Relaxed structures: Fd-3m Ti2C(100) on F-43m SiC(100)

1 cell of Ti2C(100) on 4 of SiC(100), with [011] along [01-1]; the film is strained by +1.0% and +1.0% in the plane and −1.6% along its normal. The learned potential PET-MAD placed the film on the substrate, for up to three pairs of terminations. DFT then relaxed up to 6 Å on each side of the interface, with the rest of the substrate held and the rest of the film rigid, and the same atoms of each slab alone.

The interface (48 C, 36 Si and 24 Ti atoms), relaxed in r2SCAN+rVV10:
108
Lattice="0 6.1523 0 -6.1523 0 0 0 0 44.8" pbc="T T F"
C -4.616 0.035 6.893
C -1.54 3.111 6.893
Si -5.89 0.003 8.052
Si -3.343 0.005 8.05
Si -2.813 3.08 8.052
Si -0.267 3.081 8.05
C -3.073 1.54 9.101
C -0.004 1.541 9.101
C -6.149 4.617 9.101
C -3.08 4.617 9.101
Si -1.538 1.529 10.201
Si -4.614 1.551 10.199
Si -4.614 4.606 10.201
Si -1.538 4.627 10.199
C -4.616 0.002 11.274
C -1.538 0.002 11.279
C -4.614 3.078 11.279
C -1.54 3.078 11.274
Si -3.078 0 12.37
Si 0 0 12.371
Si -3.076 3.077 12.371
Si -0.002 3.076 12.37
C -3.076 1.538 13.449
C 0 1.538 13.449
C -3.076 4.614 13.449
C 0 4.614 13.449
Si -4.614 1.538 14.537
Si -1.538 1.538 14.537
Si -4.614 4.614 14.537
Si -1.538 4.614 14.537
C -4.614 0 15.625
C -1.538 0 15.625
C -4.614 3.076 15.625
C -1.538 3.076 15.625
Si -3.076 0 16.712
Si 0 0 16.712
Si -3.076 3.076 16.712
Si 0 3.076 16.712
C -3.076 1.538 17.8
C 0 1.538 17.8
C -3.076 4.614 17.8
C 0 4.614 17.8
Si -4.614 1.538 18.887
Si -1.538 1.538 18.887
Si -4.614 4.614 18.887
Si -1.538 4.614 18.887
C -4.614 0 19.975
C -1.538 0 19.975
C -4.614 3.076 19.975
C -1.538 3.076 19.975
Si -6.151 0 21.061
Si -3.077 0.004 21.061
Si -6.151 3.082 21.06
Si -3.077 3.07 21.064
C -6.148 1.543 22.131
C -3.078 4.618 22.146
C -3.075 1.531 22.159
C -6.151 4.619 22.168
Si -4.635 1.546 23.233
Si -1.511 1.552 23.227
Si -4.598 4.604 23.248
Si -1.557 4.608 23.24
C -4.631 0.034 24.339
C -1.512 0.039 24.323
C -4.604 3.05 24.324
C -1.556 3.059 24.314
Si -3.064 0.051 25.337
Si -0.013 3.309 25.362
Si -0.008 5.773 25.403
Si -3.075 2.99 25.488
C -3.018 4.638 26.27
C -0.048 2.826 27.167
C -3.108 5.809 27.267
C -0.051 5.974 27.28
Ti -4.668 1.279 27.423
Ti -1.562 1.29 27.471
Ti -4.736 4.418 27.511
Ti -1.508 4.401 27.651
Ti -3.191 5.921 29.439
C -4.652 1.286 29.493
Ti -6.094 2.819 29.47
Ti -3.214 2.83 29.543
Ti -6.116 5.955 29.476
C -4.666 4.404 29.558
Ti -4.666 1.39 31.58
Ti -1.576 1.397 31.617
C -3.124 2.833 31.61
C -0.045 2.836 31.599
Ti -4.661 4.272 31.602
Ti -1.581 4.272 31.606
C -1.58 1.3 33.706
Ti -3.023 2.834 33.696
Ti -0.141 2.836 33.694
C -1.58 4.37 33.707
Ti -3.023 5.912 33.693
Ti -0.143 5.911 33.694
Ti -4.656 1.21 35.743
Ti -4.657 4.461 35.744
Ti -1.581 1.197 35.793
Ti -1.582 4.478 35.793
C -3.129 5.912 35.777
C -0.032 5.912 35.776
Ti -6.072 2.835 37.678
Ti -3.241 2.833 37.683
Ti -6.078 5.913 37.823
Ti -3.233 5.911 37.825
C -4.657 1.306 37.95
C -4.655 4.367 37.948

The strained slab of Fd-3m Ti2C(100) alone (12 C and 24 Ti atoms), relaxed in r2SCAN+rVV10:
36
Lattice="0 6.1523 0 -6.1523 0 0 0 0 24" pbc="T T F"
C -3.087 5.934 6.631
C -0.047 5.934 6.631
Ti -4.643 1.202 6.783
Ti -4.643 4.513 6.783
Ti -1.567 1.18 6.868
Ti -1.567 4.535 6.869
C -4.643 1.305 8.837
Ti -6.074 2.857 8.832
Ti -3.213 2.857 8.833
C -4.643 4.409 8.837
Ti -6.101 5.934 8.811
Ti -3.186 5.933 8.811
Ti -4.643 1.417 10.916
C -3.108 2.857 10.932
C -0.027 2.857 10.931
Ti -4.643 4.298 10.916
Ti -1.567 1.426 10.954
Ti -1.568 4.288 10.954
C -1.566 1.323 13.042
Ti -3.008 2.856 13.032
Ti -0.126 2.858 13.03
C -1.566 4.392 13.043
Ti -3.009 5.934 13.029
Ti -0.128 5.934 13.03
Ti -4.642 1.233 15.079
Ti -1.566 1.219 15.129
Ti -4.642 4.483 15.08
Ti -1.567 4.5 15.129
C -3.114 5.934 15.113
C -0.017 5.934 15.112
Ti -6.058 2.857 17.014
Ti -3.226 2.855 17.019
Ti -6.063 5.935 17.159
Ti -3.218 5.933 17.161
C -4.642 1.328 17.286
C -4.641 4.389 17.284

The interface (48 C, 36 Si and 24 Ti atoms), relaxed in r2SCAN+rVV10:
108
Lattice="0 6.1523 0 -6.1523 0 0 0 0 44.8" pbc="T T F"
Si -4.624 1.548 6.666
Si -1.548 4.625 6.666
C -4.614 0.67 8.305
C -4.614 2.413 8.309
C -1.538 3.746 8.305
C -1.538 5.489 8.309
Si -3.078 0.002 9.246
Si 0 0.004 9.246
Si -3.076 3.081 9.246
Si -0.002 3.078 9.246
C -2.994 1.541 10.35
C -6.071 4.617 10.35
C -0.082 1.541 10.351
C -3.158 4.617 10.351
Si -4.615 1.541 11.412
Si -1.539 4.617 11.412
Si -1.538 1.54 11.483
Si -4.615 4.616 11.483
C -4.615 0.017 12.532
C -4.615 3.063 12.532
C -1.538 3.093 12.532
C -1.538 6.139 12.532
Si -3.076 0 13.618
Si 0 0 13.618
Si -3.076 3.076 13.618
Si 0 3.076 13.618
C -3.076 1.538 14.705
C 0 1.538 14.705
C -3.076 4.614 14.705
C 0 4.614 14.705
Si -4.614 1.538 15.793
Si -1.538 1.538 15.793
Si -4.614 4.614 15.793
Si -1.538 4.614 15.793
C -4.614 0 16.881
C -1.538 0 16.881
C -4.614 3.076 16.881
C -1.538 3.076 16.881
Si -3.076 0 17.968
Si 0 0 17.968
Si -3.076 3.076 17.968
Si 0 3.076 17.968
C -3.076 1.538 19.056
C 0 1.538 19.056
C -3.076 4.614 19.056
C 0 4.614 19.056
Si -4.614 1.538 20.143
Si -1.538 1.538 20.143
Si -4.614 4.614 20.143
Si -1.538 4.614 20.143
C -4.616 0 21.221
C -1.53 0 21.222
C -4.615 3.076 21.242
C -1.538 3.076 21.243
Si -3.078 3.076 22.335
Si 0 3.075 22.339
Si -6.147 6.152 22.319
Si -3.074 6.152 22.29
C -6.147 1.52 23.425
C -3.075 1.505 23.392
C -6.148 4.63 23.425
C -3.075 4.646 23.393
Si -4.583 1.492 24.515
Si -1.561 1.49 24.497
Si -4.584 4.659 24.515
Si -1.561 4.661 24.497
C -4.462 3.075 25.501
C -1.623 3.075 25.484
C -4.676 6.151 25.662
C -1.516 6.151 25.67
Si -6.112 3.075 26.025
Si -3.114 6.149 26.553
Ti -1.564 1.68 27.366
Ti -1.565 4.466 27.368
Ti -4.593 1.683 27.55
Ti -4.593 4.462 27.55
C -3.003 3.073 27.835
C -0.062 3.072 27.815
C -4.618 1.533 29.706
C -4.618 4.611 29.707
Ti -6.081 6.148 29.736
Ti -3.165 6.149 29.656
Ti -6.058 3.072 29.788
Ti -3.196 3.072 29.797
Ti -4.606 1.427 31.802
Ti -4.606 4.717 31.802
C -6.146 6.148 31.824
C -3.07 6.148 31.804
Ti -1.537 1.431 31.858
Ti -1.537 4.713 31.858
C -1.53 1.531 33.94
Ti -2.973 3.072 33.926
Ti -0.092 3.072 33.928
C -1.53 4.613 33.939
Ti -2.973 6.147 33.929
Ti -0.09 6.149 33.927
Ti -4.606 1.621 35.977
Ti -1.532 1.639 36.026
C -6.134 3.072 36.009
C -3.079 3.072 36.01
Ti -4.606 4.523 35.976
Ti -1.53 4.51 36.026
Ti -6.022 6.148 37.911
Ti -3.19 6.146 37.916
Ti -6.028 3.074 38.056
Ti -3.182 3.071 38.059
C -4.605 1.528 38.181
C -4.606 4.619 38.183
